Relaxed structures from a DFT study of gaseous FeCp(CO)2; name: dicarbonyl(cyclopentadienyl)iron

They can include metastable forms and fragments. An ion may have rearranged or come apart. Learned potentials proposed many of the starting structures.

The neutral form of FeCp(CO)2 (7 C, 1 Fe, 5 H and 2 O atoms, doublet), relaxed in ωB97X-D3(BJ):
15
pbc="F F F"
Fe -0.397 0.384 -0.567
C 0.726 0.266 1.252
C -0.616 -0.223 1.446
C -0.794 -1.361 0.615
C 0.389 -1.534 -0.15
C 1.343 -0.537 0.272
H 1.173 1.118 1.764
H -1.345 0.178 2.15
H -1.707 -1.951 0.525
H 0.568 -2.315 -0.888
H 2.355 -0.422 -0.114
C 0.146 0.559 -2.253
O 0.559 0.665 -3.316
C -1.022 2.045 -0.433
O -1.377 3.127 -0.303

The cation of FeCp(CO)2 (7 C, 1 Fe, 5 H and 2 O atoms, charge +1, triplet), relaxed in ωB97X-D3(BJ):
15
pbc="F F F"
Fe -0.201 0.509 -0.545
C 0.798 0.239 1.309
C -0.579 -0.181 1.432
C -0.792 -1.285 0.568
C 0.405 -1.492 -0.161
C 1.404 -0.567 0.326
H 1.269 1.044 1.874
H -1.313 0.247 2.116
H -1.732 -1.822 0.43
H 0.566 -2.256 -0.924
H 2.438 -0.511 -0.018
C 0.183 0.445 -2.42
O 0.439 0.367 -3.512
C -1.163 2.152 -0.327
O -1.725 3.109 -0.15

The anion of FeCp(CO)2 (7 C, 1 Fe, 5 H and 2 O atoms, charge -1, singlet), relaxed in ωB97X-D3(BJ):
15
pbc="F F F"
Fe -0.177 0.467 -0.497
C 0.777 0.205 1.366
C -0.596 -0.207 1.438
C -0.802 -1.273 0.511
C 0.443 -1.497 -0.152
C 1.421 -0.593 0.383
H 1.236 1.003 1.95
H -1.357 0.233 2.083
H -1.734 -1.811 0.338
H 0.621 -2.227 -0.943
H 2.465 -0.523 0.078
C 0.027 0.575 -2.203
O 0.177 0.627 -3.367
C -0.977 1.992 -0.503
O -1.525 3.03 -0.483
